Relaxed surfaces of Cs3ReO5 (P212121)

Miller indices refer to the conventional cell with roughly a = 6.6 Å, b = 11.7 Å, c = 11.6 Å. A slab's termination, or an adsorbate's site, needn't be the most stable one. Unless it was free, the lattice is the bulk crystal's, which may come from another functional.

A (001) slab (12 Cs, 20 O and 4 Re atoms), relaxed in r2SCAN:
36
Lattice="6.6604 0 0 0 11.6999 0 0 0 27.0533" pbc="T T F"
Cs 4.847 7.586 8.51
O 5.34 3.154 8.903
Cs 1.593 2.648 9.103
O 3.541 4.979 9.409
O 2.935 9.541 9.601
O 0.175 9.546 9.989
Cs 4.995 0.209 10.137
Re 4.916 4.153 10.309
O 1.212 0.065 10.583
O 5.612 5.808 10.591
Re 1.743 10.032 10.805
O 6.356 3.483 11.278
O 3.749 3.422 11.467
Cs 1.629 5.812 11.564
O 1.409 8.7 12
O 2.929 10.695 12.073
Cs 5.103 8.352 12.26
Cs 1.862 1.675 12.936
Cs 5.192 4.174 14.117
Cs 1.773 9.198 14.793
O 6.259 6.855 14.981
O 4.739 8.849 15.054
Cs 4.959 0.038 15.489
O 0.419 2.428 15.586
O 3.026 2.367 15.775
Re 5.073 7.518 16.248
O 2.282 0.042 16.462
O 4.542 5.785 16.47
Re 1.586 1.697 16.745
Cs 1.664 5.641 16.916
O 3.505 8.004 17.064
O 6.265 8.009 17.452
O 0.211 0.871 17.644
Cs 4.923 3.202 17.95
O 2.01 2.696 18.15
Cs 1.517 9.964 18.544

A (011) slab (24 Cs, 40 O and 8 Re atoms), relaxed in r2SCAN:
72
Lattice="6.6604 0 0 0 16.6102 0 0 0 34.2014" pbc="T T F"
Cs 5.034 13.893 8.241
O 0.918 14.828 9.023
Cs 2.247 0.775 9.371
O 2.801 12.349 9.425
O 0.227 12.522 9.904
Cs 4.577 10.126 10.103
Re 1.709 13.606 10.086
O 3.159 14.772 10.25
O 0.594 2.475 11.067
O 3.195 2.786 11.159
Cs 5.058 5.094 11.502
O 1.477 13.656 11.864
O 2.135 4.978 11.975
Re 1.734 3.255 12.202
Cs 5.105 13.349 12.216
O 3.453 9.018 12.54
O 5.58 10.372 12.718
Cs 5.076 1.405 12.849
O 0.351 3.714 13.357
O 2.439 2.244 13.521
O 5.179 7.359 13.546
Cs 1.547 11.103 13.486
Re 4.83 9.099 13.764
Cs 1.515 7.011 13.948
Cs 1.721 15.826 13.877
O 4.576 15.324 14.157
O 6.261 9.29 14.92
O 3.676 9.548 15.066
O 6.354 14.089 15.504
Re 5.049 15.339 15.894
Cs 1.158 2.553 16.002
O 3.561 16.387 16.219
Cs 5.001 6.155 16.388
O 6.219 16.598 16.368
Cs 5.253 11.55 16.758
O 1.141 6.613 16.993
O 4.471 14.246 17.208
Cs 1.923 9.309 17.444
O 2.889 4.261 17.833
Cs 1.671 14.703 17.814
O 0.231 4.472 17.982
Cs 4.488 1.695 18.2
Re 1.719 5.52 18.307
O 3.024 6.77 18.698
O 0.346 11.311 19.135
O 2.931 11.569 19.282
O 1.246 5.535 20.045
Cs 5.051 5.033 20.324
Cs 4.846 13.848 20.253
Re 1.5 11.76 20.437
O 5.769 2.004 20.68
Cs 4.877 9.755 20.716
O 1.849 13.5 20.656
O 3.682 0.534 20.845
Cs 1.746 2.844 21.352
O 2.25 10.487 21.483
O 0.123 11.841 21.662
Re 5.064 0.994 21.999
Cs 1.775 7.51 21.986
O 5.465 15.881 22.226
O 4.807 7.203 22.338
Cs 1.728 15.765 22.7
O 6.525 1.463 23.043
O 3.925 1.773 23.134
O 6.49 6.087 23.952
Re 5.04 7.252 24.116
Cs 1.247 10.733 24.098
O 3.558 8.336 24.297
Cs 5.577 3.473 24.83
O 6.131 8.509 24.777
O 4.248 6.031 25.178
Cs 1.704 6.965 25.96

A (010) slab (12 Cs, 20 O and 4 Re atoms), relaxed in r2SCAN with the first 14 atoms held:
36
Lattice="6.6604 0 0 0 11.7903 0 0 0 28.4338" pbc="T T F"
O 3.64 3.637 12.107
O 6.257 3.928 12.229
Cs 4.608 6.454 12.419
Re 5.095 2.642 12.677
O 6.437 1.552 13.327
Cs 1.618 9.525 14.04
O 5.598 8.571 14.097
O 4.393 2.676 14.337
Cs 1.713 3.629 14.394
O 3.554 7.447 15.107
Re 4.896 8.537 15.757
Cs 5.382 0.558 16.015
O 3.734 9.823 16.204
O 6.351 9.532 16.327
Cs 5.082 8.363 8.202
O 1.1 9.265 8.284
O 3.235 10.089 9.514
Re 1.797 9.024 9.885
O 2.925 7.62 10.126
Cs 1.427 5.253 10.373
O 0.362 7.93 10.401
Cs 1.849 1.188 10.89
O 1.354 10.163 11.218
O 4.688 1.4 11.461
Cs 5.17 10.363 11.701
Cs 4.821 4.468 16.733
O 5.302 7.295 16.973
O 1.976 4.268 17.216
Cs 1.481 7.083 17.544
O 2.969 2.035 18.033
Cs 1.903 11.148 18.061
O 0.405 1.725 18.308
Re 1.534 3.129 18.549
O 0.096 4.194 18.92
Cs 4.909 2.468 20.232
O 2.231 3.37 20.15
